Relaxed surfaces of TiZn23Se24 (P3m1)

Miller indices refer to the conventional cell with roughly a = 8.0 Å, c = 19.6 Å. A slab's termination, or an adsorbate's site, needn't be the most stable one. Unless it was free, the lattice is the bulk crystal's, which may come from another functional.

A (11-20) slab (48 Se, 2 Ti and 46 Zn atoms, net moment 4 μB), relaxed in r2SCAN+rVV10 with the first 48 atoms held:
96
Lattice="13.8482 0 0 0 19.5974 0 0 0 20.7511" pbc="T T F"
Zn 0 -0.001 9.403
Ti 6.924 0.026 9.403
Se 0.003 2.451 9.403
Se 6.924 2.575 9.403
Zn 4.595 3.308 9.403
Zn 11.54 3.265 9.403
Se 4.606 5.748 9.403
Se 11.54 5.714 9.403
Zn 9.236 6.539 9.403
Zn 2.308 6.571 9.403
Se 2.308 9.004 9.403
Se 9.233 8.986 9.403
Zn 6.924 9.798 9.403
Zn 13.846 9.798 9.403
Se 0.004 12.24 9.403
Se 6.924 12.246 9.403
Zn 11.54 13.024 9.403
Zn 4.616 13.058 9.403
Se 4.613 15.504 9.403
Se 11.54 15.458 9.403
Zn 2.308 16.329 9.403
Zn 9.248 16.29 9.403
Se 9.295 18.734 9.403
Se 2.308 18.78 9.403
Se 12.663 18.734 11.348
Zn 3.462 -0.001 11.403
Zn 10.386 -0.001 11.402
Se 3.461 2.451 11.4
Se 10.385 2.451 11.405
Zn 1.164 3.308 11.384
Zn 8.089 3.308 11.42
Se 1.159 5.748 11.393
Se 8.083 5.748 11.411
Zn 5.768 6.539 11.405
Zn 12.692 6.539 11.399
Se 5.77 8.986 11.403
Se 12.694 8.986 11.402
Zn 3.463 9.798 11.404
Zn 10.387 9.798 11.4
Se 3.46 12.24 11.399
Se 10.384 12.24 11.406
Zn 1.154 13.058 11.402
Zn 8.078 13.058 11.403
Se 1.155 15.504 11.4
Se 8.08 15.504 11.405
Zn 5.762 16.29 11.416
Zn 12.686 16.29 11.388
Se 5.739 18.734 11.457
Se 5.823 18.822 7.213
Se 10.519 2.533 7.306
Se 3.59 2.555 7.299
Se 1.29 5.822 7.3
Se 8.229 5.863 7.276
Se 5.903 9.086 7.295
Se 12.828 9.072 7.296
Se 3.596 12.349 7.292
Se 10.517 12.327 7.289
Se 1.279 15.604 7.303
Se 8.212 15.595 7.295
Se 12.861 18.861 7.27
Zn 10.798 0.243 7.895
Zn 3.784 0.256 7.857
Zn 1.516 3.539 7.896
Zn 8.47 3.586 7.882
Zn 6.141 6.804 7.896
Zn 13.061 6.791 7.899
Zn 10.752 10.048 7.891
Zn 3.831 10.069 7.893
Zn 1.52 13.324 7.898
Zn 8.446 13.312 7.894
Zn 6.12 16.558 7.865
Zn 13.049 16.583 7.909
Zn 7.275 0.247 12.932
Zn 4.986 3.528 12.896
Zn 11.847 3.596 12.918
Zn 2.68 6.798 12.914
Zn 9.581 6.845 12.913
Zn 0.369 10.056 12.908
Zn 7.286 10.064 12.906
Zn 4.983 13.29 12.91
Zn 11.905 13.316 12.91
Zn 2.686 16.525 12.936
Zn 9.603 16.59 12.904
Ti 0.286 0.349 13.072
Se 7.056 2.542 13.507
Se 4.751 5.809 13.509
Se 11.648 5.872 13.514
Se 2.444 9.08 13.513
Se 9.364 9.115 13.521
Se 0.133 12.339 13.51
Se 7.063 12.339 13.514
Se 4.761 15.56 13.53
Se 11.673 15.599 13.51
Se 2.484 18.813 13.51
Se 9.366 18.873 13.51
Se 0.135 2.794 13.572

A (11-20) slab (48 Se, 2 Ti and 46 Zn atoms, net moment 4 μB), relaxed in r2SCAN+rVV10 with the first 48 atoms held:
96
Lattice="13.8482 0 0 0 19.5974 0 0 0 20.7511" pbc="T T F"
Se 0.135 2.794 5.929
Se 7.056 2.542 5.995
Se 4.751 5.809 5.992
Se 11.648 5.872 5.987
Se 2.444 9.08 5.988
Se 9.364 9.115 5.98
Se 0.133 12.339 5.991
Se 7.063 12.339 5.987
Se 4.761 15.56 5.972
Se 11.673 15.599 5.991
Se 2.484 18.813 5.991
Se 9.366 18.873 5.991
Ti 0.286 0.349 6.429
Zn 7.275 0.247 6.569
Zn 4.986 3.528 6.605
Zn 11.847 3.596 6.583
Zn 2.68 6.798 6.587
Zn 9.581 6.845 6.589
Zn 0.369 10.056 6.593
Zn 7.286 10.064 6.595
Zn 4.983 13.29 6.591
Zn 11.905 13.316 6.591
Zn 2.686 16.525 6.565
Zn 9.603 16.59 6.598
Se 5.739 18.734 8.044
Zn 3.462 -0.001 8.099
Zn 10.386 -0.001 8.099
Se 3.461 2.451 8.101
Se 10.385 2.451 8.096
Zn 1.164 3.308 8.117
Zn 8.089 3.308 8.081
Se 1.159 5.748 8.108
Se 8.083 5.748 8.09
Zn 5.768 6.539 8.096
Zn 12.692 6.539 8.102
Se 5.77 8.986 8.098
Se 12.694 8.986 8.099
Zn 3.463 9.798 8.097
Zn 10.387 9.798 8.101
Se 3.46 12.24 8.102
Se 10.384 12.24 8.095
Zn 1.154 13.058 8.099
Zn 8.078 13.058 8.098
Se 1.155 15.504 8.101
Se 8.08 15.504 8.096
Zn 5.762 16.29 8.085
Zn 12.686 16.29 8.113
Se 12.663 18.734 8.153
Se 13.825 2.427 10.077
Se 6.915 2.52 10.1
Se 4.591 5.722 10.095
Se 11.518 5.701 10.085
Se 2.287 8.979 10.094
Se 9.209 8.974 10.085
Se 6.9 12.231 10.087
Se 13.827 12.228 10.091
Se 4.587 15.482 10.08
Se 11.527 15.477 10.115
Se 9.276 18.749 10.127
Se 2.279 18.761 10.085
Zn 11.501 3.235 10.186
Zn 4.563 3.258 10.189
Zn 2.26 6.52 10.199
Zn 9.19 6.513 10.186
Zn 6.874 9.768 10.188
Zn 13.799 9.765 10.188
Zn 4.564 13.022 10.189
Zn 11.491 13.015 10.191
Zn 2.26 16.297 10.189
Zn 9.197 16.28 10.187
Zn 13.795 19.546 10.2
Ti 6.851 19.555 10.239
Zn 1.46 3.491 11.619
Zn 8.426 3.546 11.637
Zn 6.095 6.769 11.625
Zn 13.011 6.755 11.621
Zn 3.782 10.031 11.627
Zn 10.704 10.018 11.625
Zn 1.471 13.289 11.623
Zn 8.397 13.28 11.624
Zn 13.018 16.564 11.639
Zn 3.712 0.202 11.687
Zn 10.767 0.229 11.653
Zn 6.045 16.505 11.674
Se 3.531 2.508 12.256
Se 10.481 2.516 12.263
Se 1.228 5.77 12.263
Se 8.178 5.82 12.278
Se 5.852 9.048 12.265
Se 12.771 9.033 12.261
Se 3.539 12.307 12.268
Se 10.463 12.294 12.267
Se 1.239 15.566 12.264
Se 8.149 15.558 12.258
Se 12.823 18.839 12.314
Se 5.72 18.746 12.406

A (11-20) slab with CH3 added as an adsorbate (1 C, 3 H, 48 Se, 2 Ti and 46 Zn atoms, net moment 3 μB), relaxed in r2SCAN+rVV10 with the first 48 atoms held:
100
Lattice="13.8482 0 0 0 19.5974 0 0 0 20.7511" pbc="T T F"
Se 3.59 2.555 6.049
Se 1.29 5.822 6.05
Se 8.229 5.863 6.026
Se 5.903 9.086 6.045
Se 12.828 9.072 6.046
Se 3.596 12.349 6.042
Se 10.517 12.327 6.039
Se 8.212 15.595 6.045
Se 5.823 18.822 5.963
Se 12.861 18.861 6.02
Se 10.519 2.533 6.056
Se 1.279 15.604 6.053
Zn 10.798 0.243 6.645
Zn 3.784 0.256 6.607
Zn 1.516 3.539 6.646
Zn 8.47 3.586 6.632
Zn 6.141 6.804 6.646
Zn 13.061 6.791 6.649
Zn 10.752 10.048 6.641
Zn 3.831 10.069 6.643
Zn 1.52 13.324 6.648
Zn 8.446 13.312 6.644
Zn 6.12 16.558 6.615
Zn 13.049 16.583 6.659
Zn 0 -0.001 8.153
Ti 6.924 0.026 8.153
Se 0.003 2.451 8.153
Se 6.924 2.575 8.153
Zn 4.595 3.308 8.153
Zn 11.54 3.265 8.153
Se 4.606 5.748 8.153
Se 11.54 5.714 8.153
Zn 9.236 6.539 8.153
Zn 2.308 6.571 8.153
Se 2.308 9.004 8.153
Se 9.233 8.986 8.153
Zn 6.924 9.798 8.153
Zn 13.846 9.798 8.153
Se 0.004 12.24 8.153
Se 6.924 12.246 8.153
Zn 11.54 13.024 8.153
Zn 4.616 13.058 8.153
Se 4.613 15.504 8.153
Se 11.54 15.458 8.153
Zn 2.308 16.329 8.153
Zn 9.248 16.29 8.153
Se 9.295 18.734 8.153
Se 2.308 18.78 8.153
Se 3.443 2.432 10.147
Se 1.133 5.702 10.132
Se 5.749 8.969 10.146
Se 12.671 8.967 10.142
Se 3.436 12.225 10.14
Se 10.359 12.225 10.146
Se 1.134 15.497 10.149
Se 8.049 15.493 10.145
Se 10.364 2.426 10.15
Zn 1.12 3.227 10.226
Se 8.062 5.721 10.152
Zn 5.723 6.505 10.245
Zn 12.65 6.501 10.24
Zn 3.415 9.764 10.247
Zn 10.338 9.764 10.243
Zn 1.105 13.033 10.242
Zn 8.026 13.029 10.245
Zn 12.636 16.281 10.231
Se 5.688 18.735 10.224
Se 12.703 18.764 10.156
Zn 10.361 19.542 10.249
Zn 8.045 3.26 10.266
Zn 5.705 16.268 10.263
Zn 3.354 19.566 10.26
Zn 7.219 0.213 11.709
Zn 4.937 3.492 11.679
Zn 11.816 3.53 11.693
Zn 2.622 6.752 11.673
Zn 9.547 6.788 11.681
Zn 0.319 10.021 11.675
Zn 7.245 10.022 11.677
Zn 4.935 13.254 11.681
Zn 11.858 13.281 11.673
Zn 2.647 16.516 11.704
Zn 9.544 16.551 11.677
Ti 0.026 0.044 12.25
Se 7.004 2.505 12.323
Se 0.056 2.557 12.291
Se 4.694 5.771 12.315
Se 11.612 5.805 12.321
Se 2.385 9.03 12.316
Se 9.316 9.057 12.328
Se 0.078 12.299 12.315
Se 7.01 12.294 12.322
Se 4.704 15.519 12.341
Se 11.612 15.56 12.309
Se 2.402 18.793 12.338
Se 9.305 18.83 12.317
C 13.116 18.958 14.029
H 12.089 19.349 14.046
H 13.07 17.865 14.069
H 13.659 19.335 14.901

A (11-20) slab with CH3 added as an adsorbate (1 C, 3 H, 48 Se, 2 Ti and 46 Zn atoms, net moment 3 μB), relaxed in r2SCAN+rVV10 with the first 48 atoms held:
100
Lattice="13.8482 0 0 0 19.5974 0 0 0 20.7511" pbc="T T F"
Se 0.135 2.794 5.929
Se 7.056 2.542 5.995
Se 4.751 5.809 5.992
Se 11.648 5.872 5.987
Se 2.444 9.08 5.988
Se 9.364 9.115 5.98
Se 0.133 12.339 5.991
Se 7.063 12.339 5.987
Se 4.761 15.56 5.972
Se 11.673 15.599 5.991
Se 2.484 18.813 5.991
Se 9.366 18.873 5.991
Ti 0.286 0.349 6.429
Zn 7.275 0.247 6.569
Zn 4.986 3.528 6.605
Zn 11.847 3.596 6.583
Zn 2.68 6.798 6.587
Zn 9.581 6.845 6.589
Zn 0.369 10.056 6.593
Zn 7.286 10.064 6.595
Zn 4.983 13.29 6.591
Zn 11.905 13.316 6.591
Zn 2.686 16.525 6.565
Zn 9.603 16.59 6.598
Se 5.739 18.734 8.044
Zn 3.462 -0.001 8.099
Zn 10.386 -0.001 8.099
Se 3.461 2.451 8.101
Se 10.385 2.451 8.096
Zn 1.164 3.308 8.117
Zn 8.089 3.308 8.081
Se 1.159 5.748 8.108
Se 8.083 5.748 8.09
Zn 5.768 6.539 8.096
Zn 12.692 6.539 8.102
Se 5.77 8.986 8.098
Se 12.694 8.986 8.099
Zn 3.463 9.798 8.097
Zn 10.387 9.798 8.101
Se 3.46 12.24 8.102
Se 10.384 12.24 8.095
Zn 1.154 13.058 8.099
Zn 8.078 13.058 8.098
Se 1.155 15.504 8.101
Se 8.08 15.504 8.096
Zn 5.762 16.29 8.085
Zn 12.686 16.29 8.113
Se 12.663 18.734 8.153
Se 0.002 2.428 10.091
Se 6.895 2.486 10.082
Se 4.593 5.687 10.076
Se 11.52 5.695 10.086
Se 2.295 8.971 10.091
Se 9.21 8.964 10.086
Se 6.902 12.224 10.084
Se 13.83 12.222 10.087
Se 4.585 15.491 10.077
Se 11.528 15.479 10.112
Se 2.363 18.816 10.128
Se 9.194 18.757 10.12
Zn 4.487 3.203 10.225
Zn 11.536 3.229 10.184
Zn 2.267 6.507 10.203
Zn 9.195 6.504 10.188
Zn 6.875 9.759 10.189
Zn 13.808 9.759 10.19
Zn 4.566 13.031 10.187
Zn 11.498 13.01 10.19
Zn 9.201 16.261 10.189
Zn 2.249 16.384 10.186
Zn 0.032 19.531 10.183
Ti 6.786 19.572 10.214
Zn 10.752 0.216 11.616
Zn 8.437 3.514 11.63
Zn 6.067 6.751 11.612
Zn 13.021 6.751 11.618
Zn 3.785 10.03 11.625
Zn 10.716 10.001 11.621
Zn 8.418 13.241 11.617
Zn 1.477 13.297 11.608
Zn 6.147 16.462 11.599
Zn 13.033 16.563 11.632
Zn 1.499 3.488 11.658
Se 10.481 2.497 12.247
Se 1.249 15.567 12.246
Se 5.838 18.742 12.224
Se 3.54 2.489 12.279
Se 1.232 5.778 12.266
Se 8.149 5.78 12.254
Se 5.85 9.03 12.261
Se 12.781 9.026 12.261
Se 3.544 12.307 12.26
Se 10.483 12.273 12.267
Se 8.204 15.515 12.271
Se 12.803 18.839 12.268
Zn 3.232 0.036 12.36
H 2.903 17.672 13.97
C 2.669 18.737 14.003
H 1.592 18.848 14.149
H 3.185 19.184 14.855
